Relaxed structures from a DFT study of the coincidence interface of Al3Sc(111) with O-terminated α-quartz SiO2(0001)

They can include metastable forms and reference structures, such as a clean host or a free molecule. Learned potentials proposed many of the starting structures, and made any amorphous part.

A slab (Al60O48Sc20Si20), relaxed in r2SCAN with the first 24 atoms held:
148
Lattice="8.6688 5.0049 0 -8.6688 5.0049 0 0 0 37.1961" pbc="T T F"
Si -1.861 3.516 15.952
Si -6.321 6.066 15.976
Si 2.376 6.011 16.095
Si -1.43 8.113 16.157
O 2.099 2.583 16.368
O -2.145 4.993 16.466
O 1.904 7.372 16.833
O 7.324 4.431 17.093
O -1.459 2.54 17.207
O -6.46 5.19 17.402
O -0.917 7.055 17.378
O 2.559 5.065 17.456
Al 2.22 3.282 18.031
Al -2.137 5.674 18.115
Al 2.312 8.431 18.257
Sc 6.624 5.895 18.48
Al -0.446 3.307 18.61
Sc 0.767 5.935 18.57
Al -0.732 8.459 18.694
Al 0.95 0.931 18.836
Al -3.807 3.241 18.828
Al 5.022 3.236 18.814
Al 3.835 5.717 18.784
Sc -4.898 5.805 18.842
Al -2.916 7.194 6.214
Al -7.418 5.347 6.307
Al 6.216 4.843 6.377
Al 2.038 7.784 6.893
Al -0.355 6.879 7.065
Al 2.241 2.578 7.169
Sc -0.842 1.91 7.315
Sc -4.606 4.97 7.286
O 0.717 3.447 7.552
O -4.919 2.901 7.712
O 5.817 6.184 7.79
O -3.457 6.56 7.905
O 0.226 0.465 8.115
O -0.686 5.572 8.194
O 0.857 7.944 8.351
O 3.169 3.136 8.559
Si 4.635 6.878 8.672
Si 0.157 4.377 8.791
Si -4.375 7.153 9.091
Si 0.301 9.235 9.156
O 3.669 5.793 9.367
O -0.86 3.232 9.459
O -5.09 5.697 9.513
O -1.164 8.831 9.69
O -3.359 2.783 9.851
O 1.228 4.861 9.884
O -3.515 7.724 10.3
O -7.44 4.759 10.369
Si 2.582 5.457 10.526
Si -1.997 3.152 10.65
Si -6.039 5.411 10.824
Si -2.128 8.299 10.868
O 2.262 6.86 11.285
O -2.136 4.589 11.361
O 2.464 1.802 11.606
O 3.136 4.378 11.596
O -1.58 2.02 11.729
O -5.314 4.296 11.717
O -1.418 7.127 11.712
O 6.148 4.569 11.755
Si -1.664 5.706 12.448
Si 2.827 7.916 12.37
Si 2.83 3.094 12.533
Si 6.956 5.664 12.613
O 8.408 5.06 12.968
O -0.239 5.278 13.054
O 4.127 7.283 13.066
O 1.668 8.272 13.429
O 4.109 2.773 13.467
O 1.547 3.405 13.45
O -2.8 5.848 13.588
O 6.112 5.866 13.975
Si 0.574 9.254 14.099
Si 0.476 4.36 14.179
Si 4.856 6.785 14.41
Si -3.754 6.799 14.497
O -0.648 3.445 14.87
O -0.39 8.268 14.936
O -7.388 5.388 14.982
O 1.186 5.377 15.223
O -3.235 2.993 15.265
O -4.831 5.903 15.318
O 3.76 5.982 15.284
O -2.851 7.711 15.5
Sc -2.067 4.218 20.875
Al 2.33 6.651 20.914
Sc 0.829 9.109 20.921
Al -0.648 1.687 20.998
Al 0.849 4.215 20.989
Al 6.569 4.19 20.967
Al -0.624 6.664 20.988
Al 2.266 1.631 21.071
Sc 3.686 4.125 21.134
Al -4.952 4.168 21.127
Al 5.19 6.646 21.064
Al -3.526 6.693 21.109
Al -0.636 5 23.348
Al -2.063 2.506 23.354
Sc 0.823 2.503 23.37
Al 3.717 2.48 23.431
Al -6.419 4.985 23.39
Al -3.5 4.977 23.394
Al 2.243 5.006 23.387
Al 5.159 5.003 23.421
Al 8.049 5.006 23.362
Sc -2.063 7.517 23.37
Al 0.815 7.5 23.357
Sc 3.698 7.479 23.394
Al 0.819 0.832 25.741
Al -3.513 3.331 25.749
Al -0.626 3.334 25.741
Al -2.067 5.838 25.745
Sc 0.816 5.838 25.739
Sc 6.604 5.838 25.746
Al -0.622 8.34 25.735
Al 2.255 3.33 25.76
Al 5.162 3.326 25.761
Sc -4.96 5.826 25.763
Al 3.709 5.838 25.763
Al 2.265 8.331 25.753
Sc -2.07 4.167 28.077
Al 0.816 4.195 28.149
Sc 3.707 4.165 28.09
Al 6.601 4.195 28.146
Al -0.602 6.657 28.143
Sc 0.82 9.174 28.077
Al 2.291 1.648 28.158
Al -0.652 1.651 28.151
Al -4.959 4.194 28.157
Al -3.538 6.653 28.151
Al 2.235 6.654 28.157
Al 5.178 6.655 28.152
Sc 0.82 2.499 30.436
Sc -2.069 7.503 30.43
Sc 3.709 7.503 30.441
Al -2.069 2.473 30.608
Al 3.712 2.468 30.606
Al -6.379 5.015 30.607
Al -3.535 5.013 30.606
Al -0.604 5.015 30.601
Al 2.237 5.02 30.605
Al 5.183 5.014 30.603
Al 8.022 5.015 30.606
Al 0.817 7.478 30.608

A slab (Al54O48Sc18Si20), relaxed in r2SCAN with the first 24 atoms held:
140
Lattice="8.6688 5.0049 0 -8.6688 5.0049 0 0 0 35.7421" pbc="T T F"
Si -1.861 3.516 14.746
Si -6.321 6.066 14.769
Si 2.376 6.011 14.888
Si -1.43 8.113 14.95
O 2.099 2.583 15.161
O -2.145 4.993 15.26
O 1.904 7.372 15.626
O 7.324 4.431 15.887
O -1.459 2.54 16
O 2.559 5.065 16.249
O -6.46 5.19 16.196
O -0.917 7.055 16.171
Al 2.22 3.282 16.824
Al -2.137 5.674 16.908
Al 2.312 8.431 17.051
Sc 6.624 5.895 17.273
Al -0.446 3.307 17.404
Sc 0.767 5.935 17.363
Al -0.732 8.459 17.487
Al 0.95 0.931 17.63
Al -3.807 3.241 17.622
Al 5.022 3.236 17.607
Al 3.835 5.717 17.577
Sc -4.898 5.805 17.635
O -3.756 6.924 6.143
O 0.235 4.519 6.329
O 5.619 6.525 6.289
O 1.123 9.098 6.421
O 6.387 5.568 7.303
O 1.825 8.041 7.373
O 3.056 3.286 7.568
Si -4.341 7.14 7.566
O 1.776 2.697 7.664
Si 0.626 3.971 7.731
Si 5.162 6.5 7.845
Si 0.673 9.024 7.979
O 3.795 5.85 8.314
O -4.983 5.859 8.355
O -0.729 8.435 8.438
O -0.541 3.221 8.597
O -3.335 7.837 8.667
O 1.273 5.041 8.794
O -3.14 2.693 8.851
O -7.504 5.135 9.033
Si 2.64 5.581 9.4
Si -2.01 8.297 9.405
Si -6.036 5.646 9.529
Si -1.783 3.19 9.584
O 6.368 4.724 10.142
O 2.286 6.999 10.125
O -2.111 4.634 10.236
O 2.461 1.964 10.452
O -5.456 4.485 10.513
O 3.216 4.55 10.538
O -1.611 7.237 10.575
O -1.465 2.149 10.805
Si 2.848 8.079 11.164
Si 6.973 5.648 11.314
Si -1.71 5.795 11.264
Si 2.839 3.222 11.367
O 8.363 4.989 11.809
O -0.281 5.441 11.945
O 4.169 7.484 11.877
O 1.552 3.541 12.296
O 1.726 8.302 12.32
O 4.073 2.846 12.371
O -2.824 5.871 12.458
O 5.956 5.697 12.606
Si 0.579 9.248 12.91
Si 0.439 4.45 12.983
Si 4.851 6.755 13.12
Si -3.777 6.835 13.317
O -0.642 3.484 13.694
O -7.429 5.404 13.827
O -0.362 8.247 13.781
O 3.722 5.995 14.035
O -3.178 2.852 14.101
O 1.112 5.393 14.138
O -4.816 5.909 14.187
O -2.879 7.717 14.386
Sc -2.069 4.219 19.675
Al 2.329 6.649 19.713
Sc 0.827 9.108 19.722
Al -0.651 1.686 19.791
Al 0.845 4.215 19.789
Al 6.565 4.188 19.763
Al -0.623 6.662 19.791
Al 2.266 1.63 19.867
Sc 3.683 4.123 19.93
Al -4.953 4.168 19.925
Al 5.189 6.646 19.862
Al -3.528 6.692 19.909
Al -0.638 4.998 22.146
Al -2.066 2.505 22.15
Sc 0.821 2.5 22.165
Al 3.715 2.477 22.227
Al -6.42 4.983 22.189
Al -3.502 4.977 22.192
Al 2.241 5.004 22.184
Al 5.156 5.001 22.217
Al 8.047 5.004 22.159
Sc -2.064 7.517 22.171
Al 0.813 7.496 22.155
Sc 3.696 7.478 22.194
Al 0.817 0.831 24.539
Al -3.515 3.329 24.547
Al -0.628 3.332 24.538
Al -2.069 5.837 24.544
Sc 0.814 5.836 24.537
Sc 6.601 5.837 24.542
Al -0.623 8.338 24.534
Al 2.252 3.327 24.556
Al 5.161 3.324 24.559
Sc -4.962 5.824 24.561
Al 3.706 5.836 24.561
Al 2.263 8.33 24.551
Al -0.655 1.649 26.947
Sc -2.071 4.165 26.874
Al 0.814 4.192 26.946
Sc 3.705 4.163 26.887
Al 6.599 4.193 26.944
Al -3.54 6.652 26.949
Al -0.604 6.655 26.941
Al 5.175 6.653 26.949
Sc 0.819 9.173 26.875
Al 2.288 1.646 26.955
Al -4.961 4.192 26.955
Al 2.233 6.652 26.954
Sc 0.817 2.498 29.233
Sc -2.071 7.502 29.228
Sc 3.707 7.501 29.238
Al -2.071 2.471 29.404
Al 3.71 2.466 29.403
Al -6.38 5.013 29.404
Al -3.537 5.012 29.404
Al -0.607 5.012 29.399
Al 2.235 5.018 29.402
Al 5.181 5.012 29.401
Al 8.019 5.013 29.402
Al 0.815 7.476 29.405

A slab (Al54O48Sc18Si20), relaxed in r2SCAN with the first 24 atoms held:
140
Lattice="8.6688 5.0049 0 -8.6688 5.0049 0 0 0 35.7408" pbc="T T F"
Si -1.861 3.516 14.744
Si -6.321 6.066 14.768
Si 2.376 6.011 14.887
Si -1.43 8.113 14.949
O 2.099 2.583 15.16
O -2.145 4.993 15.259
O 1.904 7.372 15.625
O 7.324 4.431 15.885
O -1.459 2.54 15.999
O 2.559 5.065 16.248
O -6.46 5.19 16.194
O -0.917 7.055 16.17
Al 2.22 3.282 16.823
Al -2.137 5.674 16.907
Al 2.312 8.431 17.049
Sc 6.624 5.895 17.272
Al -0.446 3.307 17.402
Sc 0.767 5.935 17.362
Al -0.732 8.459 17.486
Al 0.95 0.931 17.628
Al -3.807 3.241 17.621
Al 5.022 3.236 17.606
Al 3.835 5.717 17.576
Sc -4.898 5.805 17.634
O -3.041 6.283 6.242
O 1.014 3.814 6.318
O 5.589 6.465 6.278
O 1.139 9.01 6.36
O 1.831 2.816 7.291
O 6.402 5.539 7.319
O -2.276 5.466 7.405
O 1.91 8.036 7.394
Si -3.523 6.443 7.777
Si 5.145 6.434 7.833
Si 0.728 3.84 7.909
Si 0.759 9.051 7.931
O 3.785 5.735 8.29
O -4.904 5.837 8.288
O -0.622 3.276 8.535
O -0.618 8.472 8.482
O -3.188 7.763 8.638
O -3.198 2.664 8.821
O 1.27 5.034 8.84
O -7.429 5.256 8.887
Si 2.654 5.62 9.432
Si -1.891 8.294 9.445
Si -5.986 5.706 9.473
Si -1.858 3.2 9.561
O 2.329 7.086 10.037
O 6.376 4.703 10.134
O -2.168 4.655 10.197
O 2.524 2.1 10.262
O -5.473 4.567 10.502
O 3.2 4.634 10.605
O -1.518 7.209 10.585
O -1.473 2.148 10.735
Si 2.845 8.139 11.146
Si 6.962 5.661 11.307
Si -1.678 5.762 11.276
Si 2.866 3.24 11.36
O 8.356 5.021 11.793
O 4.162 7.541 11.847
O -0.244 5.334 11.873
O 1.683 8.323 12.247
O 4.117 2.801 12.288
O 1.559 3.454 12.277
O -2.793 5.855 12.445
O 5.916 5.727 12.551
Si 0.561 9.263 12.91
Si 0.464 4.394 12.985
Si 4.826 6.79 13.105
Si -3.76 6.818 13.309
O -0.646 3.461 13.672
O -0.378 8.249 13.748
O -7.421 5.408 13.799
O 3.697 6.016 13.98
O -3.173 2.878 14.055
O 1.142 5.383 14.077
O -4.833 5.904 14.124
O -2.869 7.725 14.333
Sc -2.067 4.219 19.668
Al 2.33 6.651 19.707
Sc 0.828 9.109 19.715
Al -0.649 1.687 19.79
Al 0.847 4.215 19.782
Al 6.567 4.19 19.76
Al -0.624 6.664 19.782
Al 2.266 1.631 19.864
Sc 3.685 4.125 19.927
Al -4.952 4.168 19.92
Al 5.19 6.646 19.857
Al -3.527 6.693 19.903
Al -2.063 2.506 22.147
Al -0.636 5 22.141
Sc 0.823 2.503 22.162
Al 3.716 2.479 22.223
Al -6.419 4.985 22.184
Al -3.5 4.977 22.187
Al 2.243 5.006 22.18
Al 5.158 5.003 22.213
Al 8.049 5.006 22.155
Sc -2.063 7.518 22.164
Al 0.814 7.499 22.15
Sc 3.698 7.479 22.187
Al 0.819 0.832 24.534
Al -3.513 3.331 24.542
Al -0.627 3.334 24.534
Al -2.068 5.838 24.538
Sc 0.815 5.837 24.532
Sc 6.603 5.838 24.539
Al -0.622 8.34 24.528
Al 2.265 8.331 24.547
Al 2.254 3.329 24.553
Al 5.162 3.326 24.554
Sc -4.961 5.826 24.556
Al 3.708 5.838 24.556
Al -0.653 1.651 26.943
Al -4.959 4.194 26.95
Sc -2.07 4.167 26.87
Al 0.816 4.195 26.942
Sc 3.707 4.165 26.883
Al 6.601 4.195 26.939
Al -3.538 6.653 26.944
Al -0.603 6.657 26.936
Al 2.235 6.654 26.95
Al 5.177 6.655 26.945
Sc 0.82 9.174 26.87
Al 2.29 1.648 26.951
Sc 0.819 2.499 29.229
Sc -2.069 7.503 29.223
Sc 3.709 7.503 29.234
Al -2.069 2.473 29.399
Al 3.711 2.468 29.399
Al -6.379 5.015 29.4
Al -3.535 5.013 29.4
Al -0.605 5.014 29.395
Al 2.236 5.019 29.397
Al 5.182 5.014 29.397
Al 8.021 5.015 29.398
Al 0.816 7.478 29.4

A periodic cell (Al60O48Sc20Si20), relaxed in r2SCAN with the first 24 atoms held:
148
Lattice="8.6688 5.0049 0 -8.6688 5.0049 0 -0.9895 0.6145 26.0755" pbc="T T T"
Al 3.21 2.668 0.28
Al -1.147 5.059 0.364
Al 3.302 7.817 0.507
Sc 7.613 5.281 0.729
Sc 1.757 5.321 0.819
Al 0.544 2.692 0.86
Al 0.257 7.844 0.943
Al 4.824 5.102 1.033
Al -2.818 2.626 1.078
Sc -3.908 5.191 1.091
Al -6.729 5.321 1.086
Al -2.658 7.627 1.063
Si -1.861 3.516 24.277
Si -6.321 6.066 24.301
Si 2.376 6.011 24.42
Si -1.43 8.113 24.482
O 2.099 2.583 24.693
O -2.145 4.993 24.791
O 1.904 7.372 25.158
O -1.345 9.436 25.418
O -1.459 2.54 25.532
O -6.46 5.19 25.727
O -0.917 7.055 25.703
O 2.559 5.065 25.781
Sc -1.078 3.605 3.127
Al 0.343 1.075 3.241
Al 1.838 3.601 3.232
Al 3.321 6.039 3.158
Al 0.363 6.051 3.233
Sc 1.817 8.496 3.179
Al -1.113 8.581 3.212
Al -5.415 6.026 3.315
Al 6.177 6.033 3.309
Sc 4.675 3.514 3.389
Al -3.964 3.553 3.373
Al -2.539 6.08 3.354
Al -1.075 1.893 5.595
Sc 1.81 1.89 5.615
Al -5.43 4.371 5.637
Al -2.512 4.366 5.635
Al 0.353 4.387 5.598
Al 3.228 4.394 5.634
Sc -1.073 6.905 5.616
Al 1.807 6.881 5.604
Sc 4.689 6.865 5.645
Al 0.367 9.4 5.604
Al 6.145 4.39 5.667
Al -3.966 6.87 5.674
Al -2.519 2.722 7.991
Al 0.362 2.727 7.985
Al 3.249 2.723 7.995
Al -6.863 5.223 7.978
Sc -3.971 5.206 8.004
Al -1.081 5.227 7.987
Sc 1.806 5.231 7.997
Al 4.697 5.222 8.019
Sc 7.591 5.232 7.982
Al -2.527 7.718 8.005
Al 0.37 7.731 7.968
Al 3.263 7.712 8.009
Al 0.329 1.035 10.348
Al -5.426 6.042 10.324
Sc 1.806 8.537 10.345
Al -1.082 8.553 10.307
Al -3.976 3.541 10.385
Sc 4.669 3.549 10.388
Sc -1.091 3.567 10.357
Al 1.792 3.581 10.358
Al -2.566 6.03 10.367
Al 0.351 6.052 10.352
Al 3.251 6.051 10.404
Al 6.126 6.056 10.359
Sc 1.817 1.931 12.622
Al 6.265 4.429 12.629
Al -1.073 1.88 12.724
Al -5.449 4.375 12.67
Al -3.974 6.825 12.72
Sc -1.091 6.875 12.652
Al 0.355 9.384 12.699
Al 0.373 4.417 12.803
Sc 4.689 6.908 12.764
Al -2.449 4.318 12.909
Al 3.243 4.419 12.945
Al 1.762 6.827 12.903
Al -7.056 5.416 14.825
Al -2.537 7.647 14.885
Al 5.186 5.014 14.97
Al 2.26 3.004 15.194
Sc -4.199 4.911 15.181
Al 2.447 7.992 15.176
Al -0.073 6.765 15.294
Sc -0.908 2.001 15.582
O 0.675 3.357 16.031
O -8.506 5.346 16.119
O -3.362 6.549 16.115
O -4.733 3.063 16.245
O 5.821 6.242 16.266
O 1.047 7.891 16.441
O -0.468 5.639 16.574
O 3.22 3.116 16.677
Si 0.167 4.35 17.222
Si 4.659 6.952 17.186
Si 0.393 9.179 17.241
Si -4.334 7.162 17.275
O 3.603 5.834 17.693
O -0.971 3.304 17.828
O -4.981 5.786 17.88
O -0.988 8.648 17.864
O 1.248 4.737 18.346
O -7.389 4.848 18.413
O -3.451 7.867 18.413
O -3.371 2.669 18.479
Si 2.588 5.44 18.906
Si -2.057 8.345 19.038
Si -1.987 3.196 19.114
Si -6.037 5.469 19.061
O -2.159 4.662 19.737
O 2.23 6.836 19.656
O 6.312 4.724 19.805
O 3.225 4.38 19.949
O -6.267 6.824 19.918
O -5.427 4.312 19.993
O -1.495 7.211 20.041
O -1.438 2.143 20.21
Si 2.809 7.934 20.695
Si -1.676 5.793 20.797
Si 2.813 3.093 20.85
Si 7.007 5.687 20.893
O -0.247 10.033 21.291
O -0.247 5.367 21.396
O 4.14 7.346 21.376
O 1.526 3.464 21.74
O -4.6 7.758 21.811
O 1.682 8.256 21.797
O -2.792 5.887 21.956
O 6.048 5.78 22.197
Si 0.581 9.244 22.436
Si 0.459 4.404 22.493
Si 4.855 6.76 22.692
Si -3.77 6.816 22.848
O -0.651 3.473 23.188
O -7.395 5.391 23.313
O -0.395 8.26 23.263
O -3.198 2.932 23.573
O 1.172 5.385 23.567
O 3.744 5.982 23.577
O -4.825 5.895 23.669
O -2.871 7.736 23.85

A slab (Al54O48Sc18Si20, net moment 1.6 μB), relaxed in r2SCAN with the first 24 atoms held:
140
Lattice="8.6688 5.0049 0 -8.6688 5.0049 0 0 0 35.7421" pbc="T T F"
Si -1.861 3.516 14.746
Si -6.321 6.066 14.769
Si 2.376 6.011 14.888
Si -1.43 8.113 14.95
O 2.099 2.583 15.161
O -2.145 4.993 15.26
O 1.904 7.372 15.626
O 7.324 4.431 15.887
O -1.459 2.54 16
O 2.559 5.065 16.249
O -6.46 5.19 16.196
O -0.917 7.055 16.171
Al 2.22 3.282 16.824
Al -2.137 5.674 16.908
Al 2.312 8.431 17.051
Sc 6.624 5.895 17.273
Al -0.446 3.307 17.404
Sc 0.767 5.935 17.363
Al -0.732 8.459 17.487
Al 0.95 0.931 17.63
Al -3.807 3.241 17.622
Al 5.022 3.236 17.607
Al 3.835 5.717 17.577
Sc -4.898 5.805 17.635
O -3.623 6.893 6.181
O 5.611 6.521 6.275
O 0.32 4.596 6.372
O 1.132 9.073 6.43
O 3.016 3.188 7.239
O 6.409 5.556 7.293
O 1.833 8.016 7.429
Si -4.371 7.16 7.567
O 1.747 2.623 7.681
Si 0.678 3.917 7.77
Si 5.177 6.472 7.832
Si 0.673 9.012 7.979
O 3.815 5.802 8.306
O -4.997 5.88 8.347
O -0.741 8.432 8.43
O -0.553 3.215 8.562
O -3.352 7.869 8.626
O -3.14 2.671 8.842
O 1.303 5.027 8.782
O -7.524 5.14 9.033
Si 2.666 5.578 9.405
Si -2.022 8.302 9.393
Si -6.058 5.651 9.522
Si -1.786 3.173 9.572
O 6.356 4.719 10.139
O 2.303 6.99 10.12
O -2.105 4.618 10.222
O 2.457 1.96 10.457
O -5.458 4.482 10.483
O 3.226 4.533 10.531
O -1.648 7.219 10.544
O -1.446 2.135 10.784
Si 2.853 8.084 11.156
Si 6.972 5.641 11.31
Si -1.724 5.784 11.256
Si 2.834 3.217 11.376
O 8.357 4.975 11.803
O -0.291 5.449 11.937
O 4.176 7.498 11.87
O 1.541 3.552 12.282
O 1.725 8.307 12.302
O 4.066 2.842 12.376
O -2.842 5.86 12.441
O 5.952 5.704 12.594
Si 0.579 9.246 12.91
Si 0.431 4.46 12.981
Si 4.847 6.761 13.117
Si -3.779 6.827 13.317
O -0.649 3.488 13.682
O -7.425 5.407 13.816
O -0.358 8.245 13.78
O 3.713 5.997 14.018
O -3.178 2.854 14.097
O 1.112 5.399 14.13
O -4.817 5.903 14.183
O -2.871 7.712 14.369
Sc -2.069 4.219 19.673
Al 2.33 6.649 19.712
Sc 0.827 9.108 19.721
Al -0.651 1.686 19.791
Al 0.845 4.215 19.788
Al 6.565 4.189 19.763
Al -0.623 6.662 19.79
Al 2.266 1.63 19.866
Sc 3.683 4.124 19.93
Al -4.953 4.168 19.925
Al 5.19 6.646 19.861
Al -3.528 6.693 19.908
Al -2.065 2.505 22.15
Al -0.638 4.998 22.145
Sc 0.821 2.501 22.165
Al 3.715 2.477 22.227
Al -6.42 4.984 22.188
Al -3.502 4.977 22.192
Al 2.242 5.004 22.184
Al 5.156 5.002 22.216
Al 8.047 5.005 22.158
Sc -2.064 7.517 22.169
Al 0.813 7.497 22.155
Sc 3.696 7.479 22.193
Al 0.818 0.832 24.538
Al -3.515 3.33 24.546
Al -0.628 3.333 24.538
Al -2.069 5.837 24.543
Sc 0.814 5.836 24.537
Sc 6.602 5.837 24.541
Al -0.623 8.339 24.533
Al 2.253 3.328 24.556
Al 5.161 3.325 24.558
Sc -4.962 5.825 24.56
Al 3.707 5.837 24.561
Al 2.263 8.33 24.551
Al -0.654 1.649 26.947
Sc -2.071 4.166 26.873
Al 0.815 4.193 26.945
Sc 3.706 4.163 26.887
Al 6.6 4.193 26.943
Al -3.539 6.652 26.948
Al -0.604 6.655 26.94
Al 5.176 6.653 26.948
Sc 0.819 9.173 26.875
Al 2.289 1.647 26.954
Al -4.961 4.193 26.954
Al 2.234 6.653 26.954
Sc 0.818 2.498 29.233
Sc -2.071 7.502 29.227
Sc 3.708 7.502 29.238
Al -2.071 2.472 29.403
Al 3.71 2.467 29.402
Al -6.38 5.014 29.404
Al -3.536 5.012 29.404
Al -0.606 5.013 29.399
Al 2.235 5.018 29.401
Al 5.181 5.013 29.4
Al 8.019 5.013 29.402
Al 0.815 7.477 29.404

A periodic cell (Al60O96Sc20Si44), relaxed in r2SCAN with the first 24 atoms held:
220
Lattice="8.6688 5.0049 -0.001 -8.6688 5.0049 -0.0059 -0.9792 0.5892 36.8728" pbc="T T T"
Al 3.21 2.667 0.281
Al -1.147 5.059 0.365
Al 3.302 7.816 0.507
Sc 7.613 5.28 0.731
Sc 1.757 5.32 0.822
Al 0.544 2.691 0.862
Al 0.258 7.843 0.946
Al 4.825 5.101 1.037
Al -2.817 2.625 1.081
Sc -3.908 5.189 1.095
Al -6.729 5.32 1.089
Al -2.657 7.625 1.067
Si -1.841 3.468 35.062
Si -6.301 6.018 35.086
Si 2.396 5.963 35.206
Si -1.41 8.064 35.268
O 2.118 2.535 35.48
O -2.125 4.944 35.578
O 1.924 7.322 35.946
O -1.324 9.387 36.201
O -1.439 2.49 36.321
O -6.44 5.139 36.517
O -0.897 7.005 36.493
O 2.579 5.015 36.571
Sc -1.076 3.605 3.129
Al 0.344 1.074 3.243
Al 1.839 3.601 3.235
Al 3.323 6.038 3.161
Al 0.365 6.051 3.236
Sc 1.819 8.496 3.18
Al -1.113 8.58 3.215
Al -5.413 6.026 3.317
Al 6.179 6.032 3.311
Sc 4.675 3.514 3.392
Al -3.963 3.553 3.376
Al -2.537 6.08 3.357
Al -1.074 1.893 5.597
Sc 1.812 1.891 5.616
Al -5.429 4.372 5.637
Al -2.51 4.366 5.636
Al 0.354 4.387 5.599
Al 3.23 4.394 5.636
Sc -1.072 6.905 5.617
Al 1.809 6.881 5.605
Sc 4.691 6.865 5.646
Al 0.368 9.4 5.604
Al 6.146 4.39 5.67
Al -3.965 6.87 5.675
Al -2.518 2.723 7.992
Al 0.363 2.729 7.986
Al 3.251 2.725 7.998
Al -6.861 5.226 7.978
Sc -3.97 5.207 8.003
Al -1.08 5.228 7.985
Sc 1.808 5.232 7.997
Al 4.699 5.222 8.021
Sc 7.593 5.234 7.983
Al -2.527 7.72 8.006
Al 0.371 7.732 7.967
Al 3.264 7.713 8.006
Al -5.427 6.045 10.325
Al 0.355 6.053 10.348
Sc 1.808 8.541 10.338
Al -1.081 8.557 10.305
Al 0.33 1.04 10.353
Al -3.973 3.541 10.381
Sc 4.671 3.55 10.396
Sc -1.089 3.569 10.353
Al 1.794 3.58 10.359
Al -2.568 6.03 10.364
Al 3.253 6.051 10.403
Al 6.127 6.058 10.364
Sc 1.818 1.935 12.63
Al 6.272 4.439 12.638
Sc -1.098 6.881 12.637
Al -1.071 1.895 12.735
Al -5.446 4.377 12.662
Al -3.977 6.827 12.728
Al 0.36 9.389 12.695
Al 0.368 4.421 12.803
Sc 4.685 6.907 12.765
Al -2.454 4.322 12.882
Al 1.761 6.831 12.855
Al 3.232 4.418 12.961
Al -7.018 5.399 14.823
Al -2.536 7.628 14.894
Al 5.176 4.997 14.975
Al 2.495 7.963 15.128
Al 2.341 2.969 15.239
Sc -4.172 4.902 15.173
Al -0.059 6.721 15.216
Sc -0.876 1.963 15.599
O 0.739 3.32 16.034
O -8.488 5.288 16.094
O -3.323 6.517 16.142
O -4.704 3.052 16.228
O 5.828 6.205 16.276
O 1.081 7.815 16.363
O -0.475 5.59 16.477
O 3.259 3.05 16.757
Si 0.177 4.339 17.172
Si 4.664 6.935 17.177
Si 0.42 9.089 17.176
Si -4.285 7.093 17.329
O -0.975 3.277 17.745
O 3.574 5.849 17.686
O -0.954 8.53 17.795
O -4.919 5.703 17.929
O 1.195 4.802 18.33
O -7.353 4.726 18.355
O -3.361 2.635 18.484
O -3.391 7.789 18.475
Si 2.556 5.465 18.897
Si -6.06 5.416 19.04
Si -1.961 8.254 19.028
Si -1.95 3.157 19.059
O -2.089 4.618 19.699
O 2.261 6.843 19.703
O 6.502 4.642 19.804
O -6.397 6.828 19.756
O 3.164 4.366 19.911
O -1.353 7.13 20.023
O -1.344 2.108 20.127
O -5.516 4.347 20.111
Si 2.782 3.024 20.732
Si -1.568 5.714 20.772
Si 2.766 7.937 20.786
Si 7.119 5.68 20.867
O -8.798 5.138 21.408
O -0.165 5.228 21.395
O 4.117 7.434 21.501
O -4.545 7.601 21.515
O 1.599 3.32 21.789
O -2.667 5.82 21.945
O 1.582 8.168 21.86
O 6.083 5.798 22.097
Si 0.512 4.267 22.507
Si 0.511 9.167 22.536
Si -3.82 6.705 22.645
Si 4.874 6.679 22.705
O -0.615 3.333 23.192
O -0.65 8.275 23.212
O -4.901 5.721 23.323
O 3.818 5.731 23.462
O -7.447 5.085 23.649
O 1.222 5.2 23.616
O -3.154 2.751 23.723
O -3.149 7.659 23.765
Si -1.733 3.194 24.356
Si -6.117 5.622 24.384
Si 2.531 5.661 24.44
Si -1.746 8.157 24.397
O 2.237 2.081 24.99
O -1.947 4.621 25.065
O 2.242 7.109 25.093
O -1.969 9.597 25.078
O -1.235 2.097 25.432
O -1.213 7.104 25.505
O -5.691 4.601 25.557
O 2.859 4.586 25.59
Si 2.673 3.097 26.172
Si -1.5 5.674 26.204
Si 7.167 5.692 26.173
Si 2.726 8.159 26.23
O -4.582 7.622 26.778
O -0.168 5.145 26.947
O -8.804 5.222 26.889
O 4.112 7.648 26.874
O 1.515 3.122 27.301
O -2.703 5.816 27.268
O 5.998 5.847 27.272
O 1.587 8.29 27.369
Si -3.855 6.738 27.916
Si 0.476 4.125 28.032
Si 4.831 6.708 27.975
Si 0.504 9.287 28.042
O 3.752 5.684 28.601
O -4.944 5.78 28.61
O -0.683 3.248 28.73
O -0.658 8.403 28.725
O -3.209 7.738 28.999
O -3.214 2.646 29.128
O 1.262 4.974 29.152
O -7.452 5.217 29.153
Si -1.857 3.152 29.845
Si 2.639 5.542 29.765
Si -6.026 5.635 29.796
Si -1.884 8.237 29.767
O 2.323 7.002 30.374
O -2.245 9.655 30.444
O -2.119 4.605 30.495
O -6.162 7.018 30.6
O -5.508 4.48 30.791
O 3.205 4.542 30.905
O -1.469 7.149 30.882
O -1.425 2.093 30.99
Si 2.838 8.066 31.472
Si 6.998 5.624 31.609
Si -1.649 5.709 31.586
Si 2.869 3.163 31.686
O -0.276 9.996 32.105
O -0.218 5.285 32.191
O 4.173 7.494 32.158
O 1.575 3.398 32.608
O -4.535 7.746 32.6
O 1.693 8.262 32.583
O -2.774 5.807 32.744
O 5.948 5.708 32.847
Si 0.577 9.22 33.232
Si 0.482 4.345 33.309
Si 4.844 6.749 33.419
Si -3.739 6.762 33.624
O -0.632 3.41 33.984
O -7.402 5.362 34.118
O -0.371 8.209 34.057
O 3.715 5.967 34.288
O -3.157 2.836 34.37
O 1.16 5.336 34.396
O -4.815 5.849 34.433
O -2.846 7.67 34.644
